Relaxed structures from a DFT study of interstitial H in amorphous In-Ga-Zn oxide (In:Ga:Zn = 2:2:1)

They can include metastable forms and reference structures, such as a clean host or a free molecule. Learned potentials proposed many of the starting structures, and made any amorphous part.

A periodic cell (Ga28HIn28O98Zn14, charge +1), relaxed in HSE06:
169
Lattice="12.8972 0 0 0 12.8972 0 0 0 12.8972" pbc="T T T"
O 9.426 2.323 0.036
O 10.426 5.062 0.147
Ga 8.003 3.474 0.4
O 9.283 7.911 0.409
O 7.175 10.236 0.544
Zn 0.86 12.455 0.465
Ga 11.624 3.728 0.621
O 1.993 1.006 0.782
In 5.358 1.329 0.781
O 11.85 10.68 0.799
O 4.818 12.132 0.909
O 0.244 4.774 0.983
Ga 10.642 6.736 0.951
Ga 10.162 11.415 0.984
Ga 4.301 4.466 1.124
O 12.213 7.585 1.347
O 1.981 8.721 1.45
Ga 8.263 9.009 1.457
In 3.218 10.774 1.49
O 4.207 2.759 1.744
O 5.94 5.297 1.681
O 2.931 5.553 1.71
Zn 6.682 11.74 1.709
O 7.147 0.767 1.831
Zn 0.087 9.434 1.76
O 10.217 0.014 2.033
O 4.574 9.255 2.005
O 1.347 11.299 2.113
In 9.538 1.957 2.19
O 11.372 2.941 2.22
O 8.356 3.664 2.221
O 9.421 10.245 2.18
Zn 2.585 1.8 2.434
Ga 1.364 4.807 2.389
H 7.076 0.978 2.806
O 10.511 6.253 2.813
In 3.002 7.449 2.791
O 7.274 8.427 2.873
O 1.438 3.183 3.159
Ga 12.095 7.167 3.241
Ga 5.863 9.524 3.328
O 12.758 0.504 3.37
Zn 9.112 5.083 3.418
Ga 6.035 5.58 3.462
O 0.888 6.234 3.471
O 12.159 9.099 3.489
O 6.414 11.263 3.559
Ga 1.295 12.325 3.673
Ga 11.056 12.859 3.667
O 2.944 0.221 3.762
Zn 10.302 9.8 3.837
O 4.505 6.507 3.919
In 12.507 2.588 4.01
O 10.377 1.596 4.286
O 7.549 6.116 4.332
O 7.228 1.286 4.352
O 2.39 8.595 4.388
O 5.812 4.123 4.604
O 10.502 11.538 4.727
O 9.708 8.351 4.917
Zn 7.418 12.182 5.018
Ga 5.907 2.352 5.069
In 7.715 8.14 5.112
O 5.713 8.89 5.067
In 0.47 9.272 5.149
O 0.951 11.298 5.128
O 9.036 4.107 5.213
O 11.964 4.319 5.271
O 12.434 7.327 5.358
O 2.406 4.51 5.537
In 8.848 2.025 5.645
In 0.667 5.593 5.575
In 3.915 12.709 5.615
O 4.272 1.905 5.761
O 0.598 2.019 5.773
In 3.982 5.714 5.781
Ga 3.349 8.986 5.902
O 4.051 10.646 5.95
Zn 2.391 2.61 6.067
In 7.243 4.931 6.207
O 7.802 10.253 6.166
Ga 10.496 4.451 6.339
Ga 5.89 10.363 6.342
O 5.928 12.327 6.397
O 8.702 0.154 6.546
In 10.851 7.953 6.559
O 6.871 2.57 6.729
O 11.829 9.945 6.742
O 3.887 7.512 6.842
In 10.484 11.864 6.755
O 1.706 9.291 6.914
O 7.429 7.03 7.009
Zn 12.281 1.969 7.23
O 5.347 5.088 7.168
O 10.394 6.017 7.25
In 0.924 11.592 7.159
O 2.537 12.876 7.188
O 10.257 2.817 7.299
O 1.36 6.109 7.533
O 12.157 0.014 7.627
Zn 5.615 7.477 7.793
In 5.088 3.184 7.946
In 7.117 0.411 7.968
O 8.246 4.684 8.047
O 5.955 9.5 8.017
O 2.971 2.942 8.124
Ga 1.52 7.871 8.092
O 9.603 8.335 8.226
Ga 8.825 6.518 8.271
In 8.19 9.958 8.306
O 9.939 11.116 8.558
O 5.3 1.195 8.81
O 0 2.9 8.791
Ga 9.089 3.249 8.786
In 1.567 4.41 8.769
O 12.687 8.042 8.806
In 3.242 0.757 8.949
In 11.538 9.814 8.877
O 0.505 11.084 9.18
O 7.147 11.625 9.231
O 8.114 1.826 9.43
Zn 5.333 10.72 9.374
O 2.605 8.495 9.464
O 5.471 7.342 9.75
O 3.684 11.668 9.82
In 12.705 0.243 9.861
O 3.155 5.603 9.894
O 5.462 3.619 9.962
O 8.357 6.517 10.102
O 11.023 1.403 10.232
O 10.086 4.046 10.171
O 0.103 5.015 10.198
O 1.715 0.949 10.264
Ga 11.806 3.245 10.267
Ga 3.725 7.326 10.368
In 2.105 10.382 10.397
O 8.019 9.264 10.502
In 12.603 7.082 10.609
Ga 7.024 7.689 10.629
In 6.258 1.846 10.723
Ga 4.14 4.402 10.877
O 11.087 9.616 10.86
Ga 9.528 5.446 11.323
O 10.719 6.881 11.271
In 9.386 0.898 11.399
Zn 9.64 8.498 11.414
O 5.503 10.593 11.404
In 7.582 11.163 11.457
O 7.36 0.337 11.641
O 4.458 0.926 11.691
O 0.777 9.278 11.651
O 12.803 12.17 11.713
O 2.794 3.499 11.764
Ga 4.303 11.97 11.818
Zn 2.443 1.592 11.947
O 1.299 6.682 11.868
Ga 12.232 10.461 11.933
O 12.456 3.078 11.992
In 1.114 4.626 12.037
O 3.695 8.226 12
O 9.542 11.789 12.198
O 7.93 5.04 12.314
O 2.727 11.137 12.349
O 4.767 5.253 12.373
O 6.564 7.627 12.42
Ga 1.953 8.168 12.622
O 6.413 2.804 12.665
Zn 5.363 9.136 12.837
Ga 6.424 5.898 12.881

A periodic cell (Ga28HIn28O98Zn14, charge +1), relaxed in r2SCAN:
169
Lattice="12.8972 0 0 0 12.8972 0 0 0 12.8972" pbc="T T T"
O 9.476 2.378 0.016
Ga 6.388 5.973 0.003
O 10.333 5.002 0.164
Zn 0.975 12.373 0.331
Ga 8.085 3.593 0.383
O 9.255 7.914 0.4
O 7.2 10.29 0.526
Ga 11.544 3.654 0.59
O 2.098 0.919 0.752
In 5.512 1.394 0.768
O 11.769 10.562 0.772
Ga 10.642 6.72 0.884
O 4.982 12.262 0.879
O 0.152 4.748 0.992
Ga 10.139 11.391 0.954
Ga 4.298 4.452 1.118
O 12.209 7.563 1.313
Ga 8.227 9.008 1.436
O 1.944 8.619 1.508
O 5.92 5.321 1.685
O 2.881 5.466 1.695
Zn 0.123 9.427 1.738
In 3.329 11.2 1.688
Zn 6.828 11.782 1.72
O 4.26 2.742 1.755
O 7.318 0.819 1.881
O 10.245 0.006 1.974
O 4.563 9.508 1.951
O 1.269 11.239 2.02
In 9.446 1.919 2.181
O 11.315 2.9 2.214
O 8.334 3.704 2.222
O 9.351 10.276 2.188
Zn 2.622 1.782 2.37
Ga 1.315 4.726 2.368
O 10.487 6.256 2.777
In 2.851 7.342 2.836
O 7.205 8.449 2.847
H 7.158 1.012 2.868
O 1.431 3.091 3.122
Ga 12.07 7.161 3.2
Ga 5.827 9.599 3.301
O 12.739 0.489 3.363
Zn 9.101 5.103 3.398
O 0.875 6.191 3.443
Ga 6 5.627 3.462
O 12.143 9.1 3.458
O 3.02 12.797 3.496
O 6.423 11.338 3.559
Ga 1.224 12.251 3.589
Ga 11.027 12.836 3.632
Zn 10.29 9.785 3.792
O 4.465 6.548 3.918
In 12.463 2.564 3.987
O 10.346 1.566 4.281
O 7.53 6.145 4.32
O 7.203 1.321 4.354
O 2.348 8.561 4.425
O 5.755 4.178 4.631
O 10.46 11.52 4.701
O 9.687 8.342 4.873
Ga 5.847 2.379 5.03
O 5.67 8.945 5.045
Zn 7.435 12.176 5.035
In 7.682 8.179 5.086
In 0.438 9.268 5.144
O 0.966 11.296 5.103
O 9.013 4.124 5.201
O 11.943 4.312 5.237
O 12.405 7.307 5.322
O 4.163 1.841 5.473
O 2.399 4.489 5.473
In 3.908 12.66 5.513
In 8.823 2.039 5.637
In 0.655 5.582 5.562
O 0.59 2.015 5.747
In 3.951 5.725 5.792
Ga 3.338 8.982 5.902
Zn 2.384 2.597 6.037
O 4.015 10.648 6.025
In 7.232 4.966 6.195
O 7.793 10.258 6.168
Ga 10.488 4.455 6.318
Ga 5.872 10.372 6.368
O 5.912 12.333 6.388
O 8.68 0.155 6.533
In 10.824 7.947 6.527
O 6.787 2.594 6.713
O 11.807 9.947 6.705
In 10.486 11.87 6.736
O 3.878 7.529 6.87
O 1.686 9.319 6.919
O 7.433 7.064 7.008
O 2.542 0.039 7.116
Zn 12.283 1.97 7.21
O 5.348 5.182 7.205
O 10.379 6.009 7.249
In 0.97 11.585 7.151
O 10.241 2.822 7.288
O 1.402 6.123 7.495
O 12.174 0.018 7.603
Zn 5.611 7.448 7.815
In 7.087 0.432 7.955
In 5.119 3.28 8.005
O 5.955 9.494 8.038
O 2.999 2.966 8.069
O 8.2 4.7 8.071
Ga 1.534 7.883 8.088
O 9.622 8.35 8.225
Ga 8.816 6.537 8.272
In 8.193 9.97 8.319
O 9.949 11.144 8.569
O 0.003 2.937 8.748
O 5.301 1.255 8.807
Ga 9.091 3.271 8.782
In 1.572 4.439 8.767
O 12.693 8.024 8.787
In 11.549 9.811 8.844
In 3.242 0.785 8.91
O 0.524 11.082 9.176
O 7.131 11.654 9.236
O 8.12 1.839 9.428
Zn 5.316 10.723 9.375
O 2.615 8.518 9.458
In 12.702 0.241 9.836
O 5.478 7.327 9.772
O 3.682 11.704 9.805
O 3.165 5.616 9.863
O 5.493 3.694 10.006
O 8.399 6.592 10.117
O 11.025 1.435 10.18
Ga 11.818 3.283 10.24
O 10.087 4.081 10.157
O 0.086 5.048 10.202
O 1.714 0.98 10.252
Ga 3.719 7.345 10.379
In 2.133 10.401 10.444
O 8.026 9.292 10.5
In 6.283 1.892 10.721
In 12.628 7.166 10.657
Ga 7.013 7.731 10.663
O 11.131 9.509 10.829
Ga 4.127 4.439 10.9
Ga 9.523 5.473 11.315
In 9.404 0.925 11.384
O 10.765 6.873 11.412
Zn 9.625 8.488 11.414
O 5.492 10.631 11.398
In 7.579 11.199 11.449
O 7.36 0.385 11.703
O 4.481 0.997 11.658
O 0.801 9.28 11.679
O 12.78 12.139 11.688
O 2.792 3.52 11.795
Ga 4.331 12.04 11.81
Zn 2.489 1.606 11.927
O 1.367 6.689 11.857
Ga 12.207 10.427 11.924
O 12.451 3.059 11.971
O 3.7 8.295 11.983
In 1.082 4.641 12.061
O 9.571 11.791 12.143
O 7.896 5.138 12.286
O 4.734 5.314 12.387
O 2.764 11.231 12.414
O 6.531 7.714 12.457
O 6.484 2.893 12.654
Ga 1.99 8.175 12.673
Zn 5.293 9.235 12.892

A periodic cell (Ga28HIn28O98Zn14, charge +1), relaxed in HSE06:
169
Lattice="12.8972 0 0 0 12.8972 0 0 0 12.8972" pbc="T T T"
O 9.499 2.376 0.016
Ga 6.394 5.965 0.011
O 10.374 5.04 0.139
Zn 0.991 12.361 0.342
Ga 8.098 3.575 0.375
O 9.264 7.917 0.392
O 7.234 10.309 0.52
Ga 11.552 3.67 0.589
O 2.108 0.919 0.743
In 5.52 1.415 0.761
O 11.805 10.585 0.775
Ga 10.61 6.72 0.937
O 4.996 12.298 0.881
O 0.178 4.726 0.985
Ga 10.168 11.392 0.965
Ga 4.299 4.466 1.141
O 12.177 7.556 1.347
Ga 8.245 9.023 1.428
O 1.933 8.562 1.513
O 4.263 2.746 1.736
O 5.915 5.332 1.698
O 2.876 5.454 1.725
In 3.354 11.249 1.694
Zn 6.826 11.8 1.713
Zn 0.125 9.41 1.751
O 7.32 0.842 1.873
O 4.581 9.567 1.937
O 10.245 0.003 1.995
O 1.303 11.23 2.031
In 9.483 1.924 2.174
O 11.342 2.9 2.21
O 8.365 3.689 2.205
O 9.391 10.261 2.182
Zn 2.62 1.787 2.357
Ga 1.306 4.714 2.38
O 10.467 6.253 2.807
O 7.217 8.455 2.825
H 7.165 1.034 2.851
In 2.797 7.31 2.869
O 1.433 3.086 3.136
Ga 12.053 7.16 3.227
Ga 5.846 9.604 3.285
O 12.748 0.478 3.388
Zn 9.07 5.096 3.41
Ga 5.974 5.632 3.475
O 0.847 6.167 3.458
O 12.148 9.094 3.479
O 6.45 11.333 3.548
O 3.019 12.781 3.508
Ga 1.228 12.229 3.6
Ga 11.031 12.847 3.649
Zn 10.297 9.798 3.813
O 4.432 6.535 3.93
In 12.472 2.558 3.998
O 10.345 1.578 4.277
O 7.508 6.145 4.32
O 7.2 1.33 4.358
O 2.311 8.52 4.458
O 5.762 4.169 4.619
O 10.487 11.533 4.724
O 9.675 8.353 4.884
Ga 5.841 2.378 5.034
O 5.706 8.942 5.022
Zn 7.423 12.192 5.033
In 7.681 8.17 5.077
O 0.958 11.281 5.117
O 8.995 4.121 5.209
In 0.418 9.261 5.172
O 11.939 4.301 5.26
O 12.383 7.301 5.335
O 4.157 1.828 5.45
O 2.381 4.522 5.496
In 3.909 12.656 5.518
In 8.815 2.042 5.629
In 0.629 5.585 5.585
O 0.592 2.021 5.752
In 3.933 5.744 5.809
Ga 3.308 8.991 5.911
Zn 2.39 2.619 6.016
O 4.031 10.634 5.951
In 7.21 4.961 6.191
O 7.795 10.266 6.173
Ga 10.47 4.456 6.32
Ga 5.88 10.366 6.345
O 5.904 12.328 6.387
O 8.681 0.172 6.536
In 10.797 7.95 6.534
O 6.765 2.595 6.711
O 11.797 9.922 6.718
In 10.477 11.879 6.747
O 3.881 7.544 6.862
O 1.68 9.323 6.933
O 7.414 7.053 6.989
O 2.562 0.001 7.126
Zn 12.287 1.969 7.215
O 5.327 5.156 7.186
O 10.36 6.014 7.24
In 0.961 11.598 7.151
O 10.229 2.826 7.281
O 1.385 6.128 7.515
O 12.171 0.011 7.607
Zn 5.613 7.483 7.808
In 7.085 0.427 7.95
In 5.116 3.273 8.01
O 8.196 4.698 8.047
O 5.95 9.513 8.021
O 3 2.969 8.065
Ga 1.527 7.89 8.104
O 9.586 8.341 8.216
Ga 8.791 6.535 8.262
In 8.19 9.973 8.306
O 9.954 11.121 8.552
O 5.295 1.246 8.797
O 0.002 2.934 8.754
Ga 9.075 3.272 8.767
In 1.578 4.429 8.762
O 12.694 8.038 8.805
In 3.251 0.771 8.902
In 11.562 9.82 8.851
O 0.533 11.092 9.171
O 7.146 11.651 9.226
O 8.095 1.849 9.39
Zn 5.334 10.732 9.381
O 2.611 8.529 9.465
In 12.718 0.241 9.845
O 5.472 7.362 9.764
O 3.688 11.7 9.815
O 3.161 5.624 9.884
O 5.47 3.67 10.007
O 8.345 6.558 10.099
O 1.728 0.97 10.234
O 11.036 1.413 10.194
Ga 11.807 3.269 10.235
O 10.074 4.064 10.152
O 0.102 5.029 10.188
Ga 3.722 7.355 10.369
In 2.138 10.415 10.448
O 8.025 9.291 10.5
In 12.604 7.103 10.618
In 6.298 1.882 10.705
Ga 7.011 7.732 10.662
O 11.136 9.555 10.83
Ga 4.122 4.437 10.905
Ga 9.512 5.476 11.296
O 10.725 6.879 11.292
In 9.434 0.912 11.408
Zn 9.643 8.505 11.402
O 5.51 10.643 11.408
In 7.597 11.196 11.447
O 7.402 0.38 11.651
O 4.507 0.998 11.655
O 0.835 9.323 11.698
O 12.799 12.147 11.686
O 2.768 3.524 11.765
Ga 4.347 12.047 11.81
Zn 2.504 1.606 11.915
O 1.299 6.696 11.867
Ga 12.23 10.436 11.927
O 12.438 3.078 11.963
In 1.076 4.641 12.05
O 3.69 8.263 11.989
O 9.58 11.799 12.168
O 7.914 5.139 12.316
O 4.751 5.277 12.4
O 6.518 7.7 12.449
O 2.793 11.242 12.423
O 6.519 2.868 12.631
Ga 1.978 8.167 12.668
Zn 5.282 9.231 12.889

A periodic cell (Ga28HIn28O98Zn14, charge +1), relaxed in r2SCAN:
169
Lattice="12.8972 0 0 0 12.8972 0 0 0 12.8972" pbc="T T T"
Zn 5.306 9.235 0.016
O 9.602 2.359 0.068
O 10.226 4.903 0.197
Zn 1.059 12.378 0.242
Ga 8.22 3.627 0.384
O 9.252 7.911 0.444
O 7.176 10.239 0.537
Ga 11.406 3.489 0.622
O 2.153 0.91 0.754
H 12.849 6.881 0.815
O 11.739 10.38 0.777
In 5.751 1.401 0.862
Ga 10.498 6.605 0.899
O 5.06 12.293 0.856
O 0.045 4.686 1.035
Ga 10.179 11.346 1.003
Ga 4.316 4.426 1.201
O 12.164 7.421 1.249
O 1.851 8.494 1.482
Ga 8.206 8.998 1.471
O 7.538 0.688 1.669
O 2.85 5.405 1.719
O 5.91 5.351 1.692
In 3.411 11.325 1.701
O 4.33 2.695 1.751
Zn 0.237 9.543 1.821
Zn 6.953 11.783 1.751
O 4.516 9.522 1.95
O 1.319 11.258 2.002
O 10.384 12.879 1.958
O 8.312 3.701 2.23
O 9.318 10.275 2.234
In 9.246 1.776 2.294
O 11.174 2.857 2.3
Zn 2.674 1.78 2.37
Ga 1.27 4.67 2.373
O 10.455 6.264 2.787
In 2.832 7.314 2.831
O 7.175 8.431 2.867
O 1.414 3.037 3.111
Ga 12.025 7.091 3.332
Ga 5.786 9.582 3.304
O 12.794 0.504 3.425
Zn 9.101 5.038 3.416
O 0.83 6.158 3.426
O 12.153 9.005 3.41
Ga 6.025 5.691 3.457
O 3.059 12.791 3.49
O 6.372 11.324 3.553
Ga 1.262 12.253 3.587
Ga 11.083 12.823 3.642
Zn 10.295 9.763 3.811
O 4.476 6.599 3.896
In 12.42 2.566 3.996
O 7.265 1.42 4.347
O 7.555 6.147 4.334
O 10.349 1.492 4.355
O 2.34 8.549 4.414
O 5.698 4.239 4.613
O 10.589 11.467 4.7
O 9.73 8.288 4.866
Zn 7.312 12.377 4.905
Ga 5.863 2.432 4.984
In 7.704 8.189 5.098
O 5.657 8.932 5.052
In 0.438 9.248 5.143
O 0.994 11.265 5.08
O 9.022 4.124 5.22
O 11.907 4.373 5.177
O 12.417 7.275 5.335
O 4.184 1.848 5.438
O 2.433 4.496 5.401
In 3.931 12.668 5.526
In 0.676 5.535 5.587
In 8.831 2.043 5.685
O 0.571 2.146 5.787
In 3.985 5.719 5.758
Ga 3.357 8.986 5.88
Zn 2.408 2.611 6.024
O 4.034 10.654 6.019
In 7.225 4.962 6.198
O 7.826 10.177 6.185
Ga 10.497 4.465 6.321
Ga 5.913 10.372 6.347
O 5.936 12.332 6.374
O 8.664 0.133 6.528
In 10.842 7.939 6.555
O 6.77 2.687 6.678
O 11.827 9.916 6.698
In 10.464 11.859 6.722
O 3.843 7.518 6.864
O 1.697 9.305 6.91
O 7.449 7.061 7.001
O 2.533 0.06 7.096
In 0.974 11.582 7.13
Zn 12.274 1.957 7.237
O 5.345 5.212 7.221
O 10.274 2.833 7.3
O 10.416 6.002 7.279
O 1.403 6.068 7.521
O 12.172 0.001 7.583
Zn 5.611 7.442 7.782
In 7.103 0.393 7.98
In 5.134 3.287 8.004
O 5.948 9.474 8.017
O 3.002 2.969 8.065
O 8.218 4.71 8.063
Ga 1.587 7.852 8.072
O 9.644 8.329 8.249
Ga 8.824 6.532 8.26
In 8.21 9.935 8.318
O 9.979 11.112 8.569
O 5.311 1.256 8.776
O 0.027 2.83 8.838
Ga 9.079 3.264 8.765
In 1.567 4.392 8.825
O 12.724 8.005 8.756
In 11.593 9.812 8.843
In 3.26 0.782 8.903
O 0.534 11.09 9.167
O 7.151 11.598 9.225
O 8.064 1.861 9.335
Zn 5.334 10.698 9.363
O 2.633 8.532 9.458
O 5.513 7.318 9.747
In 12.717 0.238 9.839
O 3.73 11.707 9.768
O 3.113 5.668 9.922
O 5.453 3.703 10.014
O 8.405 6.582 10.1
O 11 1.376 10.2
O 10.066 4.042 10.163
O 0.047 5.026 10.204
O 1.757 0.856 10.292
Ga 11.778 3.213 10.266
Ga 3.771 7.372 10.338
In 2.176 10.456 10.417
O 8.061 9.268 10.527
In 12.548 7.127 10.599
In 6.321 1.917 10.718
Ga 7.031 7.717 10.67
O 11.229 9.37 10.829
Ga 4.071 4.431 10.897
Ga 9.478 5.445 11.277
Zn 9.647 8.471 11.446
O 5.5 10.614 11.396
In 9.473 0.849 11.51
O 10.736 6.802 11.494
In 7.59 11.168 11.463
O 7.436 0.356 11.58
O 4.547 1.023 11.646
O 2.647 3.495 11.604
O 0.892 9.356 11.675
O 12.717 12.126 11.718
Ga 4.406 12.076 11.831
Zn 2.587 1.59 11.928
Ga 12.228 10.385 11.937
O 12.391 3.017 12.001
O 3.718 8.211 11.996
In 0.981 4.599 12.091
O 1.083 6.7 12.067
O 9.6 11.696 12.183
O 7.878 5.148 12.264
O 4.697 5.206 12.425
O 6.498 7.671 12.444
O 2.818 11.276 12.408
O 6.63 2.881 12.633
Ga 2.004 8.18 12.617
Ga 6.344 5.924 12.872

A periodic cell (Ga28HIn28O98Zn14, charge +1), relaxed in HSE06:
169
Lattice="12.8972 0 0 0 12.8972 0 0 0 12.8972" pbc="T T T"
Zn 5.303 9.241 0.013
O 9.62 2.372 0.058
O 10.277 4.939 0.167
Zn 1.08 12.361 0.26
Ga 8.218 3.606 0.371
O 9.261 7.908 0.428
O 7.216 10.264 0.524
Ga 11.427 3.512 0.617
O 2.175 0.899 0.755
H 12.823 6.867 0.818
O 11.785 10.403 0.778
In 5.769 1.429 0.883
Ga 10.473 6.604 0.94
O 5.074 12.339 0.861
O 0.073 4.678 1.024
Ga 10.213 11.337 1.008
Ga 4.312 4.438 1.195
O 12.146 7.402 1.26
O 1.848 8.454 1.489
Ga 8.225 9.009 1.454
O 7.556 0.724 1.67
O 4.345 2.708 1.747
O 2.85 5.398 1.74
O 5.906 5.355 1.705
In 3.435 11.368 1.71
Zn 6.971 11.81 1.733
Zn 0.259 9.543 1.84
O 4.545 9.586 1.933
O 1.351 11.252 2.021
O 10.386 12.867 1.971
O 8.349 3.695 2.207
O 9.363 10.251 2.221
In 9.288 1.785 2.268
O 11.214 2.842 2.283
Zn 2.682 1.789 2.36
Ga 1.27 4.66 2.377
O 10.442 6.263 2.81
O 7.19 8.434 2.837
In 2.779 7.284 2.865
O 1.418 3.035 3.119
Ga 12.016 7.092 3.342
Ga 5.817 9.596 3.281
O 12.792 0.487 3.449
Zn 9.064 5.044 3.426
O 0.808 6.138 3.435
O 12.161 8.998 3.421
Ga 5.989 5.701 3.467
O 6.419 11.326 3.531
O 3.057 12.777 3.51
Ga 1.265 12.238 3.605
Ga 11.076 12.83 3.655
Zn 10.299 9.773 3.83
O 4.439 6.598 3.906
In 12.432 2.556 3.996
O 10.323 1.502 4.332
O 7.523 6.145 4.335
O 7.227 1.44 4.365
O 2.299 8.526 4.435
O 5.665 4.25 4.614
O 10.599 11.479 4.725
O 9.714 8.295 4.87
Zn 7.282 12.407 4.892
Ga 5.831 2.449 4.999
O 5.697 8.936 5.021
In 7.7 8.18 5.094
O 0.981 11.252 5.098
O 9.001 4.128 5.226
O 11.91 4.347 5.207
In 0.414 9.243 5.168
O 12.393 7.269 5.339
O 4.162 1.834 5.425
O 2.407 4.524 5.434
In 3.926 12.662 5.54
In 0.648 5.542 5.602
In 8.81 2.051 5.667
O 0.569 2.121 5.779
In 3.974 5.722 5.767
Ga 3.322 8.991 5.885
Zn 2.4 2.627 6.013
O 4.047 10.637 5.951
In 7.199 4.961 6.204
O 7.827 10.162 6.201
Ga 10.477 4.462 6.323
Ga 5.919 10.358 6.33
O 5.928 12.319 6.37
O 8.658 0.156 6.528
In 10.811 7.937 6.553
O 6.737 2.717 6.675
O 11.816 9.883 6.707
In 10.445 11.872 6.732
O 3.848 7.525 6.842
O 1.689 9.307 6.922
O 7.431 7.051 6.989
O 2.548 0.021 7.116
In 0.962 11.595 7.134
Zn 12.274 1.951 7.236
O 5.321 5.198 7.219
O 10.251 2.83 7.287
O 10.399 6.005 7.268
O 1.379 6.08 7.532
O 12.164 12.887 7.588
Zn 5.603 7.462 7.78
In 7.098 0.379 7.975
In 5.124 3.285 8.018
O 8.217 4.71 8.045
O 5.935 9.486 8.006
O 2.998 2.977 8.065
Ga 1.572 7.86 8.085
O 9.616 8.316 8.242
Ga 8.803 6.529 8.254
In 8.204 9.929 8.309
O 9.977 11.088 8.546
O 5.302 1.244 8.757
O 0.009 2.856 8.818
Ga 9.063 3.264 8.75
In 1.568 4.391 8.8
O 12.724 8.018 8.783
In 11.6 9.817 8.844
In 3.271 0.76 8.908
O 0.543 11.095 9.166
O 7.159 11.591 9.213
O 8.024 1.875 9.287
Zn 5.343 10.702 9.371
O 2.627 8.52 9.464
O 5.5 7.341 9.746
O 3.72 11.688 9.772
In 12.738 0.229 9.855
O 3.11 5.647 9.947
O 5.428 3.665 10.023
O 8.358 6.553 10.088
O 11.023 1.355 10.219
O 10.058 4.025 10.155
O 0.082 5.01 10.196
O 1.762 0.896 10.271
Ga 11.772 3.201 10.258
Ga 3.764 7.359 10.342
In 2.185 10.445 10.421
O 8.055 9.264 10.522
In 12.545 7.072 10.571
In 6.331 1.893 10.705
Ga 7.023 7.716 10.668
O 11.223 9.429 10.825
Ga 4.076 4.421 10.921
Ga 9.475 5.447 11.261
O 10.712 6.815 11.382
Zn 9.662 8.481 11.421
O 5.52 10.633 11.405
O 7.491 0.352 11.533
In 9.515 0.835 11.542
In 7.611 11.169 11.455
O 4.561 1.012 11.617
O 2.682 3.512 11.71
O 0.918 9.379 11.692
O 12.751 12.128 11.718
Ga 4.421 12.081 11.845
Zn 2.607 1.59 11.927
Ga 12.252 10.391 11.935
O 12.392 3.038 11.988
O 3.704 8.195 11.997
In 0.991 4.6 12.082
O 1.052 6.703 12.063
O 9.616 11.703 12.203
O 7.899 5.152 12.295
O 4.73 5.206 12.43
O 6.496 7.673 12.44
O 2.845 11.279 12.421
O 6.647 2.857 12.609
Ga 1.994 8.166 12.62
Ga 6.364 5.934 12.894
